Relaxed structures from a DFT study of these cases:
- Al vacancy in Al3Y (P63/mmc)
- Y vacancy in Al3Y (P63/mmc)
- interstitial Y in Al3Y (P63/mmc)
- interstitial Al in Al3Y (P63/mmc)
- Y on Al's site in Al3Y (P63/mmc)
- Al on Y's site in Al3Y (P63/mmc)

They can include metastable forms and reference structures, such as a clean host or a free molecule. Learned potentials proposed many of the starting structures, and made any amorphous part.

A periodic cell (Al217Y71), relaxed in r2SCAN:
288
Lattice="0 0 18.274 18.8951 0 0 -9.4475 16.3636 0" pbc="T T T"
Al 4.931 0.79 1.142
Al 7.672 0.79 1.142
Al 11.223 0.79 1.142
Al 13.964 0.79 1.142
Al 1.39 0.945 1.142
Al 17.505 0.945 1.142
Al 0 3.636 1.142
Y 6.276 3.636 1.142
Y 12.619 3.636 1.142
Al 3.026 3.778 1.142
Al 15.87 3.778 1.142
Al 9.448 3.861 1.142
Al -1.635 6.186 1.142
Al 1.635 6.186 1.142
Al 4.411 6.183 1.142
Al 8.075 6.24 1.142
Al 10.82 6.24 1.142
Al 14.484 6.183 1.142
Y -3.137 9.072 1.142
Y 3.137 9.072 1.142
Y 9.448 9.091 1.142
Al 0 9.33 1.142
Al 6.292 9.328 1.142
Al 12.603 9.328 1.142
Al -4.918 11.706 1.142
Al -1.371 11.704 1.142
Al 1.371 11.704 1.142
Al 4.918 11.706 1.142
Al 7.665 11.705 1.142
Al 11.23 11.705 1.142
Y 0 14.545 1.142
Y -6.309 14.565 1.142
Y 6.309 14.565 1.142
Al -3.146 14.779 1.142
Al 3.146 14.779 1.142
Al 9.448 14.906 1.142
Al 6.309 1.577 3.424
Al 12.586 1.577 3.424
Al 0 1.8 3.396
Y 9.448 1.814 3.427
Al -1.59 4.554 3.396
Al 1.59 4.554 3.396
Al 4.44 4.626 3.415
Al 14.455 4.626 3.415
Al 8.074 4.657 3.42
Al 10.821 4.657 3.42
Al -3.077 6.987 3.415
Al 3.077 6.987 3.415
Al 9.448 7.037 3.42
Y 6.254 7.247 3.402
Y 12.642 7.247 3.402
Al -4.921 10.118 3.42
Al -1.371 10.13 3.424
Al 1.371 10.13 3.424
Al 4.921 10.118 3.42
Al 7.668 10.118 3.42
Al 11.227 10.118 3.42
Al -6.295 12.497 3.42
Al 0 12.502 3.428
Al 6.295 12.497 3.42
Y -3.146 12.729 3.427
Y 3.146 12.729 3.427
Y 9.448 12.779 3.402
Al -4.51 15.566 3.424
Al -1.77 15.567 3.428
Al 1.77 15.567 3.428
Al 4.51 15.566 3.424
Al -8.084 15.66 3.415
Al 8.084 15.66 3.415
Y 3.184 1.798 3.47
Y 15.711 1.798 3.47
Y 0 7.313 3.47
Al 1.362 0.812 5.719
Al 4.943 0.783 5.72
Al 7.676 0.791 5.713
Al 11.219 0.791 5.713
Al 13.952 0.783 5.72
Al 17.534 0.812 5.719
Y 6.285 3.636 5.696
Y 12.61 3.636 5.696
Al 3.127 3.869 5.719
Al 9.448 3.871 5.705
Al 15.768 3.869 5.719
Al -1.765 6.228 5.719
Al 1.765 6.228 5.719
Al 4.498 6.233 5.699
Al 8.074 6.247 5.696
Al 10.821 6.247 5.696
Al 14.397 6.233 5.699
Y -3.142 9.08 5.696
Y 3.142 9.08 5.696
Y 9.448 9.091 5.705
Al 0 9.344 5.72
Al 6.298 9.324 5.696
Al 12.597 9.324 5.696
Al -4.927 11.701 5.705
Al -1.374 11.707 5.713
Al 1.374 11.707 5.713
Al 4.927 11.701 5.705
Al 7.671 11.702 5.696
Al 11.224 11.702 5.696
Y 0 14.545 5.718
Y -6.304 14.557 5.696
Y 6.304 14.557 5.696
Al -3.145 14.775 5.713
Al 3.145 14.775 5.713
Al 9.448 14.806 5.699
Y 0 3.636 5.838
Al 0 1.553 8.022
Al 6.3 1.586 7.995
Al 12.595 1.586 7.995
Y 3.148 1.819 7.996
Y 9.448 1.821 7.998
Y 15.747 1.819 7.996
Al -1.804 4.678 8.022
Al 1.804 4.678 8.022
Al 4.532 4.667 7.994
Al 8.074 4.665 7.987
Al 10.821 4.665 7.987
Al 14.363 4.667 7.994
Al -3.158 7.046 7.994
Al 3.158 7.046 7.994
Al 9.448 7.037 7.988
Y 0 7.271 7.996
Y 6.302 7.275 7.982
Y 12.593 7.275 7.982
Al -4.928 10.114 7.987
Al -1.374 10.117 7.995
Al 1.374 10.117 7.995
Al 4.928 10.114 7.987
Al 7.669 10.118 7.988
Al 11.226 10.118 7.988
Al -6.301 12.493 7.987
Al 0 12.492 7.996
Al 6.301 12.493 7.987
Y -3.152 12.726 7.998
Y 3.152 12.726 7.998
Y 9.448 12.722 7.982
Al -8.074 15.56 7.994
Al -4.522 15.569 7.995
Al -1.779 15.572 7.996
Al 1.779 15.572 7.996
Al 4.522 15.569 7.995
Al 8.074 15.56 7.994
Al 1.376 0.775 10.279
Al 4.926 0.792 10.279
Al 7.669 0.791 10.279
Al 11.226 0.791 10.279
Al 13.969 0.792 10.279
Al 17.519 0.775 10.279
Y 0 3.636 10.279
Y 6.306 3.636 10.279
Y 12.589 3.636 10.279
Al 3.166 3.875 10.279
Al 9.448 3.879 10.279
Al 15.729 3.875 10.279
Al -1.79 6.259 10.279
Al 1.79 6.259 10.279
Al 4.534 6.254 10.279
Al 8.075 6.25 10.279
Al 10.82 6.25 10.279
Al 14.361 6.254 10.279
Y -3.153 9.098 10.279
Y 3.153 9.098 10.279
Y 9.448 9.091 10.279
Al 0 9.325 10.279
Al 6.301 9.323 10.279
Al 12.594 9.323 10.279
Al -4.934 11.697 10.279
Al -1.371 11.7 10.279
Al 1.371 11.7 10.279
Al 4.934 11.697 10.279
Al 7.674 11.7 10.279
Al 11.221 11.7 10.279
Y -6.294 14.539 10.279
Y 0 14.545 10.279
Y 6.294 14.539 10.279
Al -3.15 14.781 10.279
Al 3.15 14.781 10.279
Al 9.448 14.764 10.279
Al 0 1.553 12.536
Al -1.804 4.678 12.536
Al 1.804 4.678 12.536
Al 6.3 1.586 12.563
Al 12.595 1.586 12.563
Y 3.148 1.819 12.562
Y 9.448 1.821 12.56
Y 15.747 1.819 12.562
Al 4.532 4.667 12.564
Al 8.074 4.665 12.571
Al 10.821 4.665 12.571
Al 14.363 4.667 12.564
Al -3.158 7.046 12.564
Al 3.158 7.046 12.564
Al 9.448 7.037 12.57
Y 0 7.271 12.562
Y 6.302 7.275 12.576
Y 12.593 7.275 12.576
Al -4.928 10.114 12.571
Al -1.374 10.117 12.563
Al 1.374 10.117 12.563
Al 4.928 10.114 12.571
Al 7.669 10.118 12.57
Al 11.226 10.118 12.57
Al -6.301 12.493 12.571
Al 0 12.492 12.562
Al 6.301 12.493 12.571
Y -3.152 12.726 12.56
Y 3.152 12.726 12.56
Y 9.448 12.722 12.576
Al -8.074 15.56 12.564
Al -4.522 15.569 12.563
Al -1.779 15.572 12.562
Al 1.779 15.572 12.562
Al 4.522 15.569 12.563
Al 8.074 15.56 12.564
Y 0 3.636 14.721
Al 1.362 0.812 14.839
Al 4.943 0.783 14.839
Al 7.676 0.791 14.845
Al 11.219 0.791 14.845
Al 13.952 0.783 14.839
Al 17.534 0.812 14.839
Al 3.127 3.869 14.839
Al 15.768 3.869 14.839
Al -1.765 6.228 14.839
Al 1.765 6.228 14.839
Al 0 9.344 14.839
Al -1.374 11.707 14.845
Al 1.374 11.707 14.845
Y 0 14.545 14.84
Al -3.145 14.775 14.845
Al 3.145 14.775 14.845
Y 6.285 3.636 14.862
Y 12.61 3.636 14.862
Al 9.448 3.871 14.853
Al 4.498 6.233 14.86
Al 8.074 6.247 14.862
Al 10.821 6.247 14.862
Al 14.397 6.233 14.86
Y -3.142 9.08 14.862
Y 3.142 9.08 14.862
Y 9.448 9.091 14.854
Al 6.298 9.324 14.862
Al 12.597 9.324 14.862
Al -4.927 11.701 14.853
Al 4.927 11.701 14.853
Al 7.671 11.702 14.862
Al 11.224 11.702 14.862
Y -6.304 14.557 14.862
Y 6.304 14.557 14.862
Al 9.448 14.806 14.86
Al 6.309 1.577 17.134
Al 12.586 1.577 17.134
Y 3.184 1.798 17.088
Y 9.448 1.814 17.131
Y 15.711 1.798 17.088
Al 4.44 4.626 17.143
Al 14.455 4.626 17.143
Al 8.074 4.657 17.138
Al 10.821 4.657 17.138
Al -3.077 6.987 17.143
Al 3.077 6.987 17.143
Al 9.448 7.037 17.138
Y 0 7.313 17.088
Al -4.921 10.118 17.138
Al -1.371 10.13 17.134
Al 1.371 10.13 17.134
Al 4.921 10.118 17.138
Al 7.668 10.118 17.138
Al 11.227 10.118 17.138
Al -6.295 12.497 17.138
Al 0 12.502 17.13
Al 6.295 12.497 17.138
Y -3.146 12.729 17.131
Y 3.146 12.729 17.131
Al -4.51 15.566 17.134
Al -1.77 15.567 17.13
Al 1.77 15.567 17.13
Al 4.51 15.566 17.134
Al -8.084 15.66 17.143
Al 8.084 15.66 17.143
Al 0 1.8 17.163
Al -1.59 4.554 17.163
Al 1.59 4.554 17.163
Y 6.254 7.247 17.156
Y 12.642 7.247 17.156
Y 9.448 12.779 17.156
